Relaxed surfaces of HfSc6Se8 (Fm-3m)

Miller indices refer to the conventional cell with roughly a = 10.8 Å. A slab's termination, or an adsorbate's site, needn't be the most stable one. Unless it was free, the lattice is the bulk crystal's, which may come from another functional.

A (100) slab (2 Hf, 12 Sc and 16 Se atoms), relaxed in r2SCAN with the first 15 atoms held:
30
Lattice="7.6726 0 0 0 7.6726 0 0 0 23.1621" pbc="T T F"
Hf 0 0 10.237
Sc 3.836 0 10.237
Se 1.935 1.935 10.237
Se 5.738 1.935 10.237
Sc 0 3.836 10.237
Se 1.935 5.738 10.237
Se 5.738 5.738 10.237
Se 3.836 0 12.949
Sc 1.918 1.918 12.949
Sc 5.754 1.918 12.949
Se 0 3.836 12.949
Se 3.836 3.836 12.925
Sc 1.918 5.754 12.949
Sc 5.754 5.754 12.949
Se 0 0 12.973
Se 3.836 3.836 7.108
Se 0 0 7.323
Se 3.836 0 7.353
Se 0 3.836 7.353
Sc 1.902 1.902 7.703
Sc 5.771 1.902 7.703
Sc 1.902 5.771 7.703
Sc 5.771 5.771 7.703
Hf 3.836 3.836 15.441
Sc 3.836 0 15.506
Sc 0 3.836 15.506
Se 1.961 1.961 15.805
Se 5.712 1.961 15.805
Se 1.961 5.712 15.805
Se 5.712 5.712 15.805

A (100) slab (2 Hf, 12 Sc and 16 Se atoms), relaxed in r2SCAN with the first 15 atoms held:
30
Lattice="7.6726 0 0 0 7.6726 0 0 0 23.1621" pbc="T T F"
Se 1.961 1.961 6.107
Se 5.712 1.961 6.107
Se 1.961 5.712 6.107
Se 5.712 5.712 6.107
Sc 3.836 0 6.406
Sc 0 3.836 6.406
Hf 3.836 3.836 6.471
Se 0 0 8.939
Se 3.836 0 8.963
Sc 1.918 1.918 8.963
Sc 5.754 1.918 8.963
Se 0 3.836 8.963
Se 3.836 3.836 8.987
Sc 1.918 5.754 8.963
Sc 5.754 5.754 8.963
Se 1.945 1.945 11.606
Se 5.728 1.945 11.606
Se 1.945 5.728 11.606
Se 5.728 5.728 11.606
Sc 3.836 0 11.681
Sc 0 3.836 11.681
Hf 0 0 11.895
Sc 1.879 1.879 14.152
Sc 5.793 1.879 14.152
Sc 1.879 5.793 14.152
Sc 5.793 5.793 14.152
Se 3.836 0 14.527
Se 0 3.836 14.527
Se 0 0 14.707
Se 3.836 3.836 14.727

A (100) slab with H added as an adsorbate (1 H, 2 Hf, 12 Sc and 16 Se atoms), relaxed in r2SCAN with the first 15 atoms held:
31
Lattice="7.6726 0 0 0 7.6726 0 0 0 23.1621" pbc="T T F"
Se 3.836 3.836 5.858
Se 0 0 6.073
Se 3.836 0 6.103
Se 0 3.836 6.103
Sc 1.902 1.902 6.453
Sc 5.771 1.902 6.453
Sc 1.902 5.771 6.453
Sc 5.771 5.771 6.453
Hf 0 0 8.987
Sc 3.836 0 8.987
Se 1.935 1.935 8.987
Se 5.738 1.935 8.987
Sc 0 3.836 8.987
Se 1.935 5.738 8.987
Se 5.738 5.738 8.987
Se 3.836 0 11.649
Se 0 3.836 11.649
Se 3.836 3.836 11.633
Se 0 0 11.747
Sc 1.891 1.891 11.668
Sc 5.781 1.891 11.668
Sc 1.891 5.781 11.668
Sc 5.781 5.781 11.668
Sc 3.836 0 14.222
Sc 0 3.836 14.222
Se 1.933 1.933 14.448
Se 5.74 1.933 14.448
Hf 3.836 3.836 14.446
Se 1.933 5.74 14.448
Se 5.74 5.74 14.448
H 3.836 3.836 16.289

A (100) slab with H added as an adsorbate (1 H, 2 Hf, 12 Sc and 16 Se atoms), relaxed in r2SCAN with the first 15 atoms held:
31
Lattice="7.6726 0 0 0 7.6726 0 0 0 23.1621" pbc="T T F"
Se 3.836 3.836 5.858
Se 0 0 6.073
Se 3.836 0 6.103
Se 0 3.836 6.103
Sc 1.902 1.902 6.453
Sc 5.771 1.902 6.453
Sc 1.902 5.771 6.453
Sc 5.771 5.771 6.453
Hf 0 0 8.987
Sc 3.836 0 8.987
Se 1.935 1.935 8.987
Se 5.738 1.935 8.987
Sc 0 3.836 8.987
Se 1.935 5.738 8.987
Se 5.738 5.738 8.987
Se 3.836 3.839 11.482
Se 3.836 0.004 11.63
Sc 1.86 1.867 11.636
Sc 5.813 1.867 11.636
Sc 1.863 5.813 11.631
Sc 5.809 5.813 11.631
Se 0 3.842 11.705
Se 0 0.002 11.768
Hf 3.836 3.836 14.024
Sc 3.836 0.004 14.186
Se 1.994 1.957 14.44
Se 5.679 1.957 14.44
Se 1.994 5.715 14.439
Se 5.678 5.715 14.439
Sc 0 3.836 14.538
H 0 3.833 16.337

A (100) slab (2 Hf, 12 Sc and 16 Se atoms), relaxed in r2SCAN with the first 15 atoms held:
30
Lattice="7.6726 0 0 0 7.6726 0 0 0 23.1621" pbc="T T F"
Se 3.836 3.836 5.858
Se 0 0 6.073
Se 3.836 0 6.103
Se 0 3.836 6.103
Sc 1.902 1.902 6.453
Sc 5.771 1.902 6.453
Sc 1.902 5.771 6.453
Sc 5.771 5.771 6.453
Hf 0 0 8.987
Sc 3.836 0 8.987
Se 1.935 1.935 8.987
Se 5.738 1.935 8.987
Sc 0 3.836 8.987
Se 1.935 5.738 8.987
Se 5.738 5.738 8.987
Se 3.836 3.836 11.443
Se 3.836 0 11.623
Se 0 3.836 11.623
Sc 1.886 1.886 11.668
Sc 5.787 1.886 11.668
Sc 1.886 5.787 11.668
Sc 5.787 5.787 11.668
Se 0 0 11.754
Hf 3.836 3.836 13.993
Sc 3.836 0 14.176
Sc 0 3.836 14.176
Se 1.976 1.976 14.486
Se 5.697 1.976 14.486
Se 1.976 5.697 14.486
Se 5.697 5.697 14.486
